Relaxed point defects in BaAlBO4 (P21/c)

Each is one defect in a periodic cell, named by the atoms that it adds and removes. Nearby atoms may have rearranged, and its site needn't be the most stable one. Unless it was free, the lattice is the bulk crystal's, which may come from another functional.

One O vacancy (Al16B16Ba16O63, charge +2), loosely relaxed in r2SCAN:
111
Lattice="8.9096 -5.5057 -0.2702 8.9096 5.5057 -0.2702 -0.672 0 16.7534" pbc="T T T"
O 10.872 -1.082 -0.144
O 9.357 -4.475 0.002
O 9.356 0.904 0.002
O 4.816 -0.028 0.061
O 12.375 0.765 0.23
B 9.536 -0.572 0.319
B 9.254 5.19 0.409
B 3.651 -0.754 0.491
B 11.975 -0.468 0.533
Ba 15.269 -0.647 1.454
O 12.514 -1.198 1.597
O 9.529 4.684 1.616
O 9.386 -0.917 1.708
Ba 10.893 2.312 1.689
O 3.708 -1.032 1.839
Ba 10.789 -3.25 1.914
Ba 6.637 -0.734 1.948
Al 12.527 -0.664 3.331
Al 9.542 -0.536 3.428
O 13.851 0.47 3.428
Al 9.521 4.961 3.392
O 8.252 -4.882 3.6
Al 3.637 -0.648 3.579
O 4.949 0.494 3.72
O 8.234 0.58 3.737
O 11.077 0.197 3.783
O 6.529 -2.606 4.019
O 12.595 -2.287 3.994
O 6.497 2.917 3.964
O 9.329 3.337 3.973
O 9.363 -2.165 4.057
O 2.157 0.163 4.054
Al 13.932 2.081 4.134
O 3.716 -2.287 4.189
Al 8.09 -3.319 4.391
Al 5.015 2.098 4.428
Al 8.056 2.214 4.369
Ba 15.609 -0.479 5.768
O 13.865 1.599 5.849
O 8.251 -3.701 6.09
Ba 6.72 -0.448 6.069
O 4.967 1.612 6.142
O 8.183 1.932 6.089
Ba 11.093 2.178 6.122
Ba 11.116 -3.335 6.191
B 5.5 -3.169 7.169
O 13.993 -1.934 7.246
B 5.49 2.343 7.206
B 7.984 -3.298 7.451
O 5.095 -1.939 7.48
B 7.95 2.257 7.473
O 8.158 -1.815 7.739
O 6.607 -3.775 7.841
O 8.098 3.727 7.812
O 6.592 1.732 7.88
O 10.58 -1.722 8.339
O 10.547 3.812 8.29
O 9.044 -3.698 8.391
O 9.035 1.827 8.366
B 9.2 -2.217 8.698
O 12.043 1.961 8.65
B 9.189 3.3 8.7
B 11.679 -2.328 9.024
O 3.184 1.95 8.985
B 11.647 3.192 8.963
Ba 6.038 -2.151 10.001
Ba 6.045 3.349 10.041
O 8.91 -1.836 10.056
O 12.204 -1.593 10.086
Ba 10.44 0.492 10.134
O 8.951 3.644 10.078
O 3.271 -1.584 10.294
Ba 1.531 0.477 10.38
Al 9.063 -2.173 11.769
Al 12.109 -2.049 11.81
Al 9.079 3.319 11.787
O 13.455 2.315 11.909
Al 3.22 -2.069 12.008
O 7.772 -3.31 12.11
O 10.612 -2.9 12.162
O 14.959 -0.151 12.158
O 7.804 2.189 12.155
O 10.64 2.633 12.188
O 4.515 2.329 12.343
O 6.089 -0.136 12.391
O 8.907 -0.589 12.498
O 12.161 -0.431 12.491
O 8.886 4.936 12.47
Al 13.484 0.698 12.591
Al 7.598 -4.929 12.739
O 3.299 -0.458 12.713
Al 7.647 0.57 12.788
Al 4.617 0.667 12.872
Ba 6.364 -2.211 14.282
O 13.495 1.227 14.315
Ba 6.308 3.241 14.366
O 7.771 -4.558 14.47
Ba 1.649 0.615 14.548
Ba 10.642 0.736 14.484
O 7.698 0.862 14.529
O 4.586 0.935 14.662
B 14.04 0.481 15.347
O 13.73 -0.779 15.636
B 7.529 -4.852 15.82
B 7.562 0.496 15.899
B 4.972 0.638 15.922
O 15.142 1.132 16.029
O 7.699 -0.981 16.227
O 7.717 4.652 16.225
O 1.99 -1.11 16.445
O 6.209 0.981 16.429

One Ba vacancy (Al16B16Ba15O64, charge -2), loosely relaxed in r2SCAN:
111
Lattice="8.9096 -5.5057 -0.2702 8.9096 5.5057 -0.2702 -0.672 0 16.7534" pbc="T T T"
O 10.93 -1.05 -0.063
O 9.341 -4.521 0.023
O 9.434 0.959 -0.026
O 2.006 -0.899 0.216
B 9.569 -0.598 0.304
O 12.419 0.766 0.353
B 9.55 5.062 0.394
O 3.808 0.695 0.494
B 12.028 -0.496 0.651
B 3.142 -0.365 0.915
Ba 15.313 -0.565 1.441
O 9.172 -0.892 1.626
O 12.614 -1.23 1.658
Ba 6.336 -0.51 1.687
O 9.327 4.658 1.749
Ba 10.761 2.282 1.791
O 3.524 -1.112 2.03
Al 12.458 -0.743 3.345
Al 9.418 -0.626 3.327
O 13.763 0.439 3.537
Al 9.449 4.989 3.461
Al 3.527 -0.663 3.745
O 10.969 0.123 3.694
O 8.166 0.586 3.665
O 8.116 -4.95 3.806
O 4.878 0.44 3.876
O 6.451 2.869 4.033
O 6.423 -2.642 4.051
O 9.269 3.338 4.091
Al 13.849 2.048 4.21
O 12.637 -2.21 4.266
O 9.178 -2.069 4.275
Al 7.995 -3.324 4.438
O 3.636 -2.313 4.367
O 2.065 0.063 4.355
Al 8.017 2.169 4.381
Al 4.958 2.075 4.51
Ba 15.512 -0.504 5.719
Ba 10.999 -3.409 6.029
Ba 6.719 -0.521 5.96
O 13.821 1.582 5.95
O 8.17 1.8 6.106
Ba 11.015 2.136 6.077
O 8.106 -3.707 6.172
O 4.996 1.574 6.241
B 5.453 -3.187 7.265
B 5.518 2.294 7.296
O 14.048 -1.98 7.368
B 7.897 -3.326 7.533
O 5.107 -1.931 7.547
B 7.971 2.189 7.477
O 8.143 3.68 7.739
O 8.068 -1.834 7.824
O 6.533 -3.814 7.972
O 6.64 1.688 7.961
O 10.59 3.805 8.249
O 10.525 -1.738 8.271
O 9.089 1.809 8.363
O 8.984 -3.714 8.453
O 12.047 1.935 8.641
B 9.171 -2.231 8.708
B 9.229 3.296 8.651
B 11.635 -2.36 8.925
O 3.085 1.903 8.893
B 11.682 3.182 8.932
Ba 6.107 -2.072 10.046
O 12.195 -1.624 9.972
O 8.984 3.674 10.017
O 8.96 -1.822 10.078
Ba 10.482 0.47 10.15
Ba 6.135 3.427 10.082
O 3.315 -1.587 10.252
Ba 1.562 0.466 10.467
Al 12.185 -2.073 11.705
Al 9.135 3.288 11.728
Al 9.127 -2.203 11.783
O 13.5 2.305 11.849
Al 3.273 -2.06 11.988
O 7.874 2.113 11.98
O 7.885 -3.381 12.085
O 15.043 -0.136 12.119
O 4.587 2.295 12.136
O 10.698 2.59 12.087
O 10.698 -2.88 12.155
O 12.248 -0.449 12.368
O 6.142 -0.137 12.429
O 8.941 4.864 12.435
O 8.959 -0.623 12.502
Al 13.555 0.693 12.545
O 3.332 -0.446 12.663
Al 7.715 -4.979 12.785
Al 7.714 0.564 12.773
Al 4.642 0.684 12.852
O 13.504 1.168 14.265
Ba 6.425 -2.324 14.396
Ba 6.416 3.254 14.438
O 7.835 -4.668 14.5
O 7.91 1.01 14.456
Ba 10.739 0.592 14.611
O 4.635 1.184 14.565
Ba 1.804 0.975 15.071
B 14.049 0.422 15.314
O 13.664 -0.822 15.589
B 5.222 0.411 15.571
O 4.917 -0.859 15.807
B 7.698 0.555 15.822
B 7.613 -4.984 15.903
O 7.886 -0.919 16.019
O 15.134 1.035 15.999
O 6.317 1.036 16.25
O 7.772 4.562 16.25

One Al vacancy (Al15B16Ba16O64, charge -3), loosely relaxed in r2SCAN:
111
Lattice="8.9096 -5.5057 -0.2702 8.9096 5.5057 -0.2702 -0.672 0 16.7534" pbc="T T T"
O 10.94 -1.133 -0.109
O 9.414 -4.514 -0.029
O 1.892 -1.089 0.029
O 9.431 0.868 0.085
B 9.564 -0.648 0.325
O 12.425 0.693 0.337
B 9.605 5.021 0.384
O 3.536 0.591 0.471
B 3.194 -0.725 0.617
B 12.021 -0.545 0.613
O 3.878 -1.689 1.219
Ba 15.342 -0.643 1.522
O 12.575 -1.298 1.644
O 9.284 -1.097 1.637
Ba 6.135 -0.649 1.784
O 9.593 4.826 1.801
Ba 10.925 2.365 1.925
Ba 11.063 -3.551 1.996
Al 12.487 -0.725 3.347
Al 9.398 -0.594 3.315
O 13.852 0.328 3.547
O 5.094 0.642 3.607
O 8.232 0.671 3.624
Al 9.451 5.07 3.559
O 7.967 -4.961 3.691
O 10.978 0.052 3.688
O 12.349 2.817 3.971
O 6.386 -2.67 4.072
O 12.583 -2.281 4.115
O 6.5 3.038 4.126
O 9.149 -2.102 4.162
Al 13.8 1.981 4.163
O 9.255 3.423 4.151
Al 7.972 -3.355 4.417
Al 5.02 2.111 4.44
Al 8.026 2.216 4.408
O 1.745 0.576 4.485
Ba 15.565 -0.489 5.728
Ba 6.517 -0.514 5.791
O 13.848 1.549 5.943
Ba 11.068 2.287 6.01
Ba 11.032 -3.316 6.066
O 8.165 1.777 6.124
O 8.123 -3.692 6.156
O 4.973 1.636 6.193
B 5.45 -3.2 7.241
B 5.497 2.325 7.263
O 14.018 -1.954 7.356
B 7.903 -3.288 7.505
O 5.057 -1.954 7.534
B 7.95 2.166 7.481
O 8.063 -1.8 7.793
O 8.133 3.671 7.763
O 6.596 1.701 7.948
O 6.546 -3.783 7.967
O 10.566 3.796 8.323
O 10.504 -1.686 8.362
O 9.037 1.798 8.418
O 8.98 -3.673 8.452
B 9.135 -2.194 8.719
B 9.195 3.275 8.686
O 12.055 1.953 8.754
B 11.623 -2.296 9
O 3.085 1.963 9.003
B 11.668 3.197 8.999
Ba 6.072 -2.063 9.995
O 12.213 -1.528 10.013
O 8.87 -1.802 10.099
Ba 6.103 3.409 10.058
O 8.935 3.671 10.057
Ba 10.441 0.49 10.182
O 3.316 -1.526 10.293
Ba 1.522 0.491 10.437
Al 12.183 -2.021 11.732
Al 9.107 -2.172 11.8
Al 9.125 3.319 11.765
O 13.493 2.346 11.905
Al 3.282 -2.004 12.025
O 10.689 -2.855 12.12
O 15.017 -0.111 12.102
O 7.881 2.149 12.083
O 4.584 2.341 12.134
O 10.701 2.662 12.137
O 7.894 -3.36 12.176
O 12.227 -0.413 12.437
O 8.964 -0.596 12.533
O 6.148 -0.087 12.504
O 8.949 4.909 12.455
Al 13.543 0.721 12.581
O 3.338 -0.384 12.708
Al 7.678 -4.974 12.807
Al 7.728 0.585 12.851
Al 4.656 0.754 12.891
O 13.531 1.183 14.31
Ba 6.416 -2.31 14.432
O 7.764 -4.802 14.537
O 7.953 1.012 14.54
Ba 6.48 3.287 14.491
O 4.635 1.329 14.586
Ba 10.74 0.71 14.679
Ba 1.793 0.775 14.867
B 14.078 0.45 15.369
B 5.222 0.484 15.549
O 13.729 -0.806 15.622
O 4.86 -0.78 15.664
B 7.689 0.528 15.902
B 7.585 -4.985 15.97
O 7.854 -0.956 16.063
O 15.149 1.091 16.067
O 6.315 1.035 16.277
O 7.689 4.591 16.436

One Al vacancy (Al15B16Ba16O64, charge -2, atomic moments summing to 0.8 μB), loosely relaxed in r2SCAN:
111
Lattice="8.9096 -5.5057 -0.2702 8.9096 5.5057 -0.2702 -0.672 0 16.7534" pbc="T T T"
O 9.424 -4.516 -0.072
O 1.906 -1.092 0
O 10.942 -1.122 -0.045
O 9.43 0.875 0.111
B 9.554 -0.635 0.358
O 3.532 0.621 0.378
O 12.452 0.701 0.353
B 9.624 5.03 0.354
B 3.195 -0.686 0.574
B 12.019 -0.518 0.663
O 3.886 -1.609 1.241
Ba 15.306 -0.58 1.504
O 12.555 -1.245 1.729
O 9.252 -1.088 1.671
Ba 6.131 -0.581 1.74
O 9.662 4.869 1.778
Ba 11.074 -3.489 1.89
Ba 10.959 2.386 1.889
Al 9.369 -0.575 3.338
O 4.591 0.949 3.3
Al 12.447 -0.614 3.409
O 13.839 0.425 3.55
Al 9.491 5.043 3.508
O 8.081 -4.919 3.729
O 10.919 0.16 3.709
O 8.105 0.613 3.65
O 12.365 2.919 3.993
O 6.417 -2.607 4.1
O 6.455 2.965 4.062
O 9.233 3.409 4.081
O 9.188 -2.073 4.232
Al 13.812 2.071 4.188
O 12.57 -2.099 4.297
Al 7.991 -3.314 4.446
Al 4.912 2.21 4.443
Al 8.009 2.204 4.378
O 1.845 0.538 4.453
Ba 15.526 -0.477 5.732
Ba 6.715 -0.537 5.957
O 13.858 1.597 5.955
Ba 11.062 2.269 6.018
Ba 11.045 -3.285 6.141
O 4.999 1.518 6.095
O 8.199 1.799 6.091
O 8.14 -3.691 6.174
O 13.991 -2.049 7.246
B 5.503 2.241 7.174
B 5.474 -3.181 7.27
B 7.92 -3.314 7.534
B 7.959 2.17 7.456
O 5.119 -1.932 7.579
O 8.089 -1.819 7.83
O 8.104 3.66 7.752
O 6.602 1.645 7.873
O 6.564 -3.805 7.978
O 10.545 3.793 8.315
O 10.523 -1.705 8.38
O 9.024 1.79 8.403
O 9.004 -3.697 8.463
O 12.038 1.943 8.701
B 9.178 3.272 8.682
B 9.16 -2.218 8.754
B 11.642 -2.308 9.027
O 3.113 1.956 9.018
B 11.654 3.183 8.979
O 12.227 -1.537 10.032
Ba 6.076 3.316 10.02
O 8.91 3.658 10.047
Ba 6.082 -2.118 10.063
O 8.898 -1.834 10.123
Ba 10.446 0.484 10.182
O 3.305 -1.563 10.284
Ba 1.538 0.465 10.454
Al 9.125 -2.194 11.827
Al 12.195 -2.048 11.752
Al 9.11 3.297 11.755
O 13.481 2.311 11.896
Al 3.271 -2.037 12.018
O 10.703 -2.884 12.145
O 15.013 -0.141 12.071
O 7.871 2.123 12.076
O 4.59 2.304 12.131
O 10.687 2.634 12.119
O 7.901 -3.377 12.193
O 8.952 4.89 12.448
O 12.226 -0.443 12.459
O 6.164 -0.128 12.503
O 8.978 -0.617 12.557
Al 13.548 0.69 12.577
O 3.35 -0.42 12.7
Al 7.667 -5.004 12.791
Al 7.736 0.564 12.862
Al 4.671 0.715 12.883
O 13.543 1.162 14.303
O 7.725 -4.858 14.525
Ba 6.435 -2.323 14.451
Ba 6.476 3.274 14.502
O 7.96 1.001 14.552
O 4.652 1.284 14.577
Ba 10.747 0.652 14.677
Ba 1.775 0.743 14.783
B 14.079 0.441 15.369
O 13.726 -0.811 15.646
B 5.235 0.467 15.555
O 4.897 -0.801 15.712
B 7.696 0.531 15.914
B 7.578 -5.004 15.96
O 7.862 -0.954 16.089
O 15.15 1.085 16.073
O 6.319 1.041 16.288
O 7.691 4.583 16.462

One B vacancy (Al16B15Ba16O64, charge -3), loosely relaxed in r2SCAN:
111
Lattice="8.9096 -5.5057 -0.2702 8.9096 5.5057 -0.2702 -0.672 0 16.7534" pbc="T T T"
O 9.158 1.468 -0.249
O 9.46 -4.53 -0.024
O 1.962 -1.081 0.166
O 12.261 0.637 0.319
B 9.571 4.992 0.342
B 12.263 -0.72 0.461
O 3.528 0.679 0.54
B 3.101 -0.535 0.86
Ba 6.843 -0.685 1.444
Ba 15.467 -0.586 1.466
Ba 10.895 -3.149 1.639
Ba 10.611 2.077 1.628
O 12.804 -1.237 1.686
O 9.367 4.684 1.737
O 3.591 -1.296 1.907
O 9.152 -1.432 2.149
Al 12.58 -0.703 3.352
Al 3.695 -0.723 3.582
Al 9.492 -0.624 3.606
O 13.898 0.445 3.574
Al 0.669 -0.46 3.709
O 5.009 0.425 3.743
O 8.369 0.738 3.663
O 8.397 -4.723 3.75
O 11.098 0.11 3.802
O 12.619 -2.306 4.104
O 2.256 0.154 4.094
O 6.497 2.911 4.07
O 6.529 -2.635 4.246
O 9.28 3.504 4.221
Al 13.929 2.058 4.263
O 3.741 -2.284 4.395
Al 5.014 2.034 4.429
Al 8.082 2.258 4.429
Al 8.134 -3.225 4.601
O 9.235 -1.873 4.83
Ba 15.585 -0.493 5.702
Ba 6.757 -0.504 5.988
O 13.815 1.541 5.987
Ba 11.109 -3.393 6.145
O 8.219 1.809 6.134
Ba 11.06 2.14 6.082
O 4.989 1.555 6.171
O 8.203 -3.853 6.27
O 13.996 -1.967 7.249
B 5.504 2.31 7.215
B 5.469 -3.221 7.288
B 7.966 2.224 7.486
B 7.921 -3.388 7.592
O 5.13 -1.96 7.556
O 8.124 3.713 7.714
O 8.054 -1.888 7.819
O 6.607 1.729 7.913
O 6.538 -3.862 7.994
O 10.502 -1.739 8.302
O 10.561 3.831 8.269
O 9.032 1.861 8.432
O 8.976 -3.718 8.565
O 11.995 1.94 8.644
B 9.141 -2.224 8.741
B 9.183 3.356 8.667
B 11.651 3.191 8.939
B 11.613 -2.31 8.988
O 3.119 1.961 8.977
O 12.15 -1.537 10.015
O 8.897 3.803 10.002
Ba 6.069 -2.131 10.093
O 8.904 -1.758 10.081
Ba 6.039 3.411 10.055
O 3.319 -1.58 10.241
Ba 10.406 0.506 10.224
Ba 1.559 0.476 10.522
Al 12.128 -2.031 11.746
Al 9.039 3.304 11.693
Al 9.056 -2.215 11.769
O 7.82 2.065 11.799
O 13.411 2.293 11.893
O 7.839 -3.432 12.015
Al 3.215 -2.056 11.98
O 10.615 2.63 11.979
O 10.636 -2.869 12.13
O 4.514 2.313 12.072
O 6.01 -0.141 12.247
O 14.955 -0.131 12.169
O 8.8 -0.667 12.506
O 12.172 -0.438 12.458
O 8.848 4.831 12.496
O 3.239 -0.427 12.63
Al 7.571 0.566 12.669
Al 13.478 0.706 12.658
Al 7.63 -4.983 12.805
Al 4.566 0.706 12.788
O 7.629 1.023 14.325
Ba 6.413 -2.197 14.391
O 13.548 1.191 14.356
O 7.829 -4.597 14.502
O 4.486 1.212 14.483
Ba 6.335 3.241 14.572
Ba 10.344 0.291 14.8
Ba 1.806 0.761 14.896
B 14.12 0.529 15.424
B 5.038 0.467 15.56
O 4.703 -0.815 15.738
O 13.809 -0.705 15.802
B 7.608 0.643 15.801
B 7.637 -4.904 15.902
O 7.682 -0.751 15.955
O 6.317 -4.313 16.34
O 6.028 1.14 16.27
O 7.737 4.644 16.26
O 11.002 -1.609 16.368

One B vacancy (Al16B15Ba16O64, charge -2, atomic moments summing to 0.9 μB), loosely relaxed in r2SCAN:
111
Lattice="8.9096 -5.5057 -0.2702 8.9096 5.5057 -0.2702 -0.672 0 16.7534" pbc="T T T"
O 9.209 1.274 -0.113
O 9.452 -4.587 -0.046
O 1.97 -1.126 0.147
O 12.282 0.644 0.334
B 9.569 4.938 0.318
B 12.264 -0.716 0.449
O 3.523 0.666 0.473
B 3.106 -0.547 0.818
Ba 15.472 -0.579 1.467
Ba 10.875 -3.152 1.609
O 12.826 -1.276 1.64
Ba 6.745 -0.646 1.585
O 9.364 4.64 1.715
Ba 10.754 2.109 1.767
O 3.625 -1.275 1.877
O 8.979 -1.618 2.221
Al 12.588 -0.737 3.309
O 13.877 0.439 3.549
Al 3.69 -0.719 3.568
Al 9.448 -0.67 3.575
O 8.371 0.737 3.604
Al 0.663 -0.463 3.688
O 11.068 0.044 3.664
O 5.02 0.413 3.717
O 8.398 -4.727 3.758
O 6.505 2.9 4.047
O 12.62 -2.327 4.077
O 2.251 0.158 4.055
O 6.515 -2.631 4.234
Al 13.92 2.049 4.247
O 9.304 3.491 4.196
O 3.711 -2.313 4.327
Al 5.022 2.024 4.416
Al 8.095 2.25 4.399
Al 8.136 -3.201 4.58
O 9.221 -1.837 4.881
Ba 15.591 -0.479 5.685
Ba 6.775 -0.508 6.004
O 13.792 1.54 5.971
Ba 11.112 -3.352 6.146
O 8.236 1.804 6.105
Ba 11.065 2.192 6.111
O 5.001 1.545 6.153
O 8.2 -3.825 6.266
O 13.994 -1.978 7.231
B 5.515 2.304 7.192
B 5.45 -3.216 7.268
O 5.103 -1.957 7.533
B 7.983 2.224 7.455
B 7.91 -3.373 7.588
O 8.143 3.713 7.689
O 8.038 -1.874 7.852
O 6.626 1.733 7.891
O 6.521 -3.851 7.974
O 10.487 -1.741 8.337
O 10.569 3.842 8.286
O 9.052 1.86 8.401
O 8.951 -3.711 8.58
O 12.012 1.959 8.683
B 9.185 3.353 8.657
B 9.121 -2.22 8.771
B 11.605 -2.308 9.011
O 3.123 1.969 8.994
B 11.66 3.212 8.965
O 12.152 -1.534 10.034
Ba 6.027 3.389 10.027
O 8.88 3.782 9.991
Ba 6.059 -2.138 10.067
O 8.885 -1.748 10.114
Ba 10.4 0.514 10.203
O 3.327 -1.547 10.26
Ba 1.542 0.482 10.502
Al 9.038 3.305 11.683
Al 9.043 -2.189 11.803
Al 12.118 -2.024 11.758
O 7.813 2.075 11.83
O 13.429 2.33 11.922
Al 3.215 -2.038 11.99
O 10.618 2.637 11.985
O 7.818 -3.398 12.057
O 14.947 -0.122 12.139
O 4.509 2.322 12.144
O 10.625 -2.853 12.155
O 6.032 -0.128 12.378
O 12.18 -0.432 12.482
O 8.851 4.851 12.46
O 8.801 -0.655 12.586
Al 13.48 0.725 12.636
O 3.229 -0.419 12.668
Al 7.593 0.601 12.737
Al 7.624 -4.979 12.779
Al 4.559 0.702 12.837
O 13.563 1.206 14.343
Ba 6.427 -2.231 14.409
O 7.692 1.154 14.387
Ba 6.209 3.308 14.444
O 7.806 -4.628 14.487
O 4.485 1.188 14.546
Ba 10.464 0.331 14.756
Ba 1.758 0.764 14.866
B 14.11 0.524 15.416
B 5.09 0.466 15.584
O 4.842 -0.818 15.821
O 13.762 -0.707 15.772
B 7.529 0.736 15.795
B 7.629 -4.959 15.885
O 7.779 -0.664 15.994
O 15.229 1.15 16.064
O 7.737 4.578 16.22
O 6.127 1.168 16.25
O 10.958 -1.575 16.352

One interstitial O atom (Al16B16Ba16O65, charge -2), loosely relaxed in r2SCAN:
113
Lattice="8.9096 -5.5057 -0.2702 8.9096 5.5057 -0.2702 -0.672 0 16.7534" pbc="T T T"
O 10.895 -0.921 -0.161
O 9.31 1.019 0.044
O 9.385 -4.64 0.088
O 12.336 0.978 0.131
O 1.928 -1.167 0.216
B 9.519 -0.476 0.323
O 3.481 0.633 0.402
B 9.492 4.892 0.385
B 11.936 -0.226 0.539
B 3.033 -0.537 0.853
Ba 15.215 -0.997 1.484
Ba 11.164 -3.185 1.72
O 9.355 -0.851 1.681
O 12.36 -0.82 1.701
Ba 6.185 -0.014 1.725
O 9.248 4.501 1.745
Ba 10.758 2.239 1.892
O 3.544 -1.152 1.984
O 5.173 2.278 2.293
Al 9.399 -0.572 3.411
Al 9.409 4.938 3.448
Al 12.428 -0.602 3.459
O 13.788 0.466 3.622
Al 3.543 -0.724 3.729
O 8.161 0.635 3.717
O 8.138 -4.948 3.799
O 10.924 0.17 3.938
O 4.883 0.304 4.041
O 9.29 -2.181 4.081
O 12.547 -2.227 4.072
O 2.062 0.151 4.071
Al 5.029 2.137 4.081
O 12.507 3.147 4.095
O 6.459 -2.61 4.211
O 9.355 3.338 4.194
Al 13.877 2.08 4.272
O 6.572 2.964 4.45
Al 8.033 -3.326 4.455
Al 8.097 2.18 4.557
Ba 15.562 -0.438 5.776
Ba 11.147 -3.353 6.027
Ba 6.56 -0.408 6.02
O 13.804 1.621 6.01
O 8.239 -3.673 6.182
O 4.879 1.664 6.16
O 8.364 1.677 6.231
Ba 11.064 2.053 6.151
B 5.447 2.371 7.168
B 5.471 -3.157 7.307
O 13.996 -1.904 7.308
B 7.962 -3.28 7.522
B 7.975 2.168 7.521
O 5.092 -1.923 7.645
O 8.16 3.67 7.738
O 8.106 -1.796 7.82
O 6.59 -3.772 7.95
O 6.581 1.747 7.853
O 10.552 -1.707 8.286
O 10.57 3.751 8.312
O 9.013 -3.675 8.485
O 8.97 1.822 8.569
B 9.192 -2.197 8.719
O 12.047 1.899 8.698
B 9.183 3.308 8.72
B 11.664 -2.317 8.938
O 3.129 1.945 8.927
B 11.684 3.151 8.966
O 12.222 -1.569 9.978
Ba 6.106 3.378 9.983
Ba 6.153 -2.103 10.075
O 8.97 -1.795 10.096
O 8.923 3.798 10.056
Ba 10.472 0.462 10.193
O 3.351 -1.592 10.251
Ba 1.599 0.482 10.411
Al 12.202 -2.071 11.692
Al 9.113 3.324 11.738
Al 9.148 -2.199 11.797
O 13.499 2.292 11.883
Al 3.289 -2.07 11.968
O 7.885 2.121 12.004
O 4.603 2.284 12.044
O 7.9 -3.367 12.122
O 10.719 -2.898 12.127
O 15.075 -0.133 12.15
O 10.69 2.632 12.084
O 12.283 -0.467 12.403
O 6.153 -0.137 12.438
O 8.981 -0.616 12.516
O 8.971 4.872 12.533
O 3.345 -0.452 12.64
Al 13.585 0.683 12.576
Al 7.727 -4.957 12.828
Al 7.724 0.562 12.781
Al 4.651 0.698 12.789
O 13.543 1.149 14.297
Ba 6.36 3.259 14.381
O 7.887 -4.635 14.546
Ba 6.398 -2.312 14.486
Ba 10.73 0.686 14.47
O 7.928 0.992 14.467
O 4.546 1.255 14.479
Ba 1.815 0.496 14.781
B 14.066 0.403 15.368
B 5.139 0.476 15.474
O 13.652 -0.834 15.635
O 4.774 -0.769 15.736
B 7.626 0.594 15.83
B 7.617 -5.014 15.93
O 15.171 0.998 16.03
O 7.79 -0.874 16.127
O 6.24 1.102 16.127
O 7.746 4.511 16.202

One interstitial O atom (Al16B16Ba16O65, charge -1, atomic moments summing to 0.8 μB), loosely relaxed in r2SCAN:
113
Lattice="8.9096 -5.5057 -0.2702 8.9096 5.5057 -0.2702 -0.672 0 16.7534" pbc="T T T"
O 10.846 -0.987 -0.126
O 9.32 0.995 0.037
O 9.357 -4.583 0.068
O 1.971 -1.057 0.217
O 12.343 0.863 0.203
B 9.487 -0.494 0.321
B 9.51 4.945 0.358
B 11.932 -0.354 0.561
O 3.465 0.784 0.586
B 3.063 -0.446 0.909
Ba 15.276 -0.74 1.445
O 12.411 -1.038 1.656
O 9.271 -0.865 1.688
Ba 6.321 -0.248 1.73
O 9.263 4.55 1.718
Ba 10.801 -3.198 1.804
Ba 10.778 2.26 1.84
O 3.594 -1.166 1.967
O 5.567 2.315 2.423
Al 12.451 -0.675 3.397
Al 9.406 -0.567 3.415
Al 9.421 4.925 3.434
O 13.783 0.438 3.557
Al 3.548 -0.742 3.711
O 8.157 0.607 3.747
O 8.156 -4.938 3.762
O 10.959 0.137 3.847
O 12.54 -2.302 4.028
O 4.884 0.304 3.987
O 6.448 -2.621 4.142
O 9.281 -2.183 4.075
O 2.07 0.136 4.065
O 12.51 3.131 4.078
Al 5.019 2.083 4.238
Al 13.871 2.051 4.231
O 9.357 3.324 4.155
Al 8.019 -3.326 4.44
O 6.572 2.968 4.365
Al 8.107 2.174 4.529
Ba 15.585 -0.44 5.785
Ba 6.601 -0.434 6.034
O 13.826 1.596 5.969
Ba 11.125 -3.382 6.062
O 4.94 1.671 6.127
O 8.221 -3.665 6.159
O 8.33 1.722 6.215
Ba 11.071 2.052 6.164
B 5.475 2.37 7.178
B 5.474 -3.172 7.275
O 14.004 -1.91 7.292
B 7.959 -3.279 7.513
B 7.973 2.183 7.529
O 5.085 -1.939 7.597
O 8.107 -1.798 7.809
O 8.144 3.681 7.764
O 6.591 -3.778 7.932
O 6.582 1.738 7.872
O 10.557 -1.707 8.269
O 10.568 3.766 8.304
O 9.025 -3.679 8.451
O 8.989 1.824 8.542
B 9.2 -2.198 8.707
O 12.052 1.919 8.696
B 9.191 3.313 8.727
B 11.664 -2.321 8.932
O 3.132 1.943 8.906
B 11.678 3.167 8.971
O 12.21 -1.586 9.983
Ba 6.105 3.381 10.012
Ba 6.135 -2.11 10.07
O 8.98 -1.806 10.081
O 8.942 3.778 10.071
Ba 10.475 0.465 10.189
O 3.328 -1.579 10.267
Ba 1.583 0.495 10.432
Al 12.187 -2.068 11.705
Al 9.136 -2.188 11.79
Al 9.117 3.335 11.766
O 13.493 2.303 11.877
Al 3.274 -2.062 11.987
O 7.873 2.146 12.033
O 7.876 -3.348 12.099
O 10.703 -2.889 12.149
O 4.59 2.294 12.078
O 10.685 2.626 12.119
O 15.069 -0.128 12.153
O 12.269 -0.457 12.398
O 6.144 -0.133 12.437
O 8.975 -0.598 12.501
O 8.975 4.897 12.54
Al 13.575 0.69 12.562
O 3.341 -0.45 12.674
Al 7.72 -4.936 12.815
Al 7.713 0.572 12.78
Al 4.645 0.702 12.808
O 13.518 1.165 14.285
Ba 6.364 3.256 14.38
O 7.87 -4.579 14.529
Ba 6.342 -2.278 14.451
Ba 10.722 0.639 14.489
O 7.897 0.973 14.479
O 4.559 1.24 14.51
Ba 1.828 0.572 14.812
B 14.052 0.416 15.338
B 5.125 0.486 15.538
O 13.657 -0.823 15.616
O 4.728 -0.744 15.841
B 7.604 0.589 15.84
B 7.609 -4.975 15.894
O 15.154 1.017 16.014
O 7.746 -0.886 16.143
O 6.234 1.103 16.184
O 7.776 4.551 16.17
